Relaxed structures from a DFT study of these cases:
- solid C3H6Cl6Ge3 (SMILES [Cl][Ge]1([Cl])[CH2][Ge]([Cl])([Cl])[CH2][Ge]([Cl])([Cl])[CH2]1); molecular crystal, 2 formula units per primitive cell, hypothetical packing copied from the Si analogue
- gaseous C3H6Cl6Ge3 (SMILES [Cl][Ge]1([Cl])[CH2][Ge]([Cl])([Cl])[CH2][Ge]([Cl])([Cl])[CH2]1); 2 formula units per primitive cell, hypothetical packing copied from the Si analogue

They can include metastable forms, forms that only their symmetry keeps from distorting, and reference structures, such as a clean host or a free molecule. Many lattices were held, and may come from another functional.

The crystal (C3H6Cl6Ge3), relaxed in rev-vdW-DF2 with the lattice free:
{"group": "P-1", "cell": {"a": 6.252, "b": 8.224, "c": 12.903, "alpha": 74.39, "beta": 81.13, "gamma": 81.23}, "sites": [["C", "2i", 0.2012, 0.5257, 0.3045], ["C", "2i", 0.2947, 0.3229, 0.1098], ["C", "2i", 0.4021, 0.1233, 0.3549], ["Cl", "2i", 0.0098, 0.0038, 0.2488], ["Cl", "2i", 0.1061, 0.7624, 0.5353], ["Cl", "2i", 0.1489, 0.7443, 0.0443], ["Cl", "2i", 0.2202, 0.5282, 0.8116], ["Cl", "2i", 0.3408, 0.3184, 0.5568], ["Cl", "2i", 0.4474, 0.0776, 0.8446], ["Ge", "2i", 0.1256, 0.5066, 0.167], ["Ge", "2i", 0.2222, 0.3046, 0.4098], ["Ge", "2i", 0.3191, 0.1058, 0.2187], ["H", "2i", 0.0781, 0.616, 0.3367], ["H", "2i", 0.221, 0.3085, 0.0412], ["H", "2i", 0.3613, 0.5744, 0.2883], ["H", "2i", 0.39, 0.0012, 0.4154], ["H", "2i", 0.4273, 0.8478, 0.6605], ["H", "2i", 0.4613, 0.3578, 0.0815]]}

A free molecule (3 C, 6 Cl, 3 Ge and 6 H atoms), relaxed in rev-vdW-DF2:
18
pbc="F F F"
H 2.471 0.071 0.271
H 2.172 -1.277 1.409
H 0.217 0.15 -2.473
H -0.995 -1.166 -2.447
H -0.142 2.476 0.188
H -1.499 2.102 1.292
Cl -0.256 -3.225 0.117
Cl 2.366 -2.352 -2.011
Cl 1.702 1.95 2.911
Cl -0.66 -0.609 3.11
Cl -2.468 2.096 -2.165
Cl -3.195 -0.52 0.023
C 1.693 -0.565 0.723
C -0.395 -0.492 -1.82
C -0.727 1.662 0.645
Ge 0.82 -1.556 -0.718
Ge 0.488 0.591 1.738
Ge -1.592 0.664 -0.795
